Relaxed surfaces of Nb5Li2C3 (R-3m)

Miller indices refer to the conventional cell with roughly a = 3.1 Å, c = 51.5 Å. A slab's termination, or an adsorbate's site, needn't be the most stable one. Unless it was free, the lattice is the bulk crystal's, which may come from another functional.

A (0001) slab (3 C, 2 Li and 5 Nb atoms), relaxed in r2SCAN+rVV10 with the first 4 atoms held:
10
Lattice="3.1213 0 0 -1.5607 2.7031 0 0 0 29.9503" pbc="T T F"
Li 0 0 12.403
Nb 1.561 0.901 14.976
C 0 1.802 16.132
Nb 0 0 17.482
Nb 0 0 7.419
C 0 1.802 8.597
Nb 1.561 0.901 9.802
C 1.561 0.901 18.831
Nb 0 1.802 19.995
Li 0 0 22.391

A (0001) slab (3 C, 2 Li and 5 Nb atoms), relaxed in r2SCAN+rVV10 with the first 3 atoms held:
10
Lattice="3.1213 0 0 -1.5607 2.7031 0 0 0 29.9986" pbc="T T F"
Nb 1.561 0.901 12.401
Li 0 1.802 14.974
Nb 1.561 0.901 17.596
Nb 0 0 7.418
C 1.561 0.901 8.545
Nb 0 1.802 9.891
C 0 0 11.252
C 0 0 18.801
Nb 0 1.802 20.011
Li 1.561 0.901 22.444
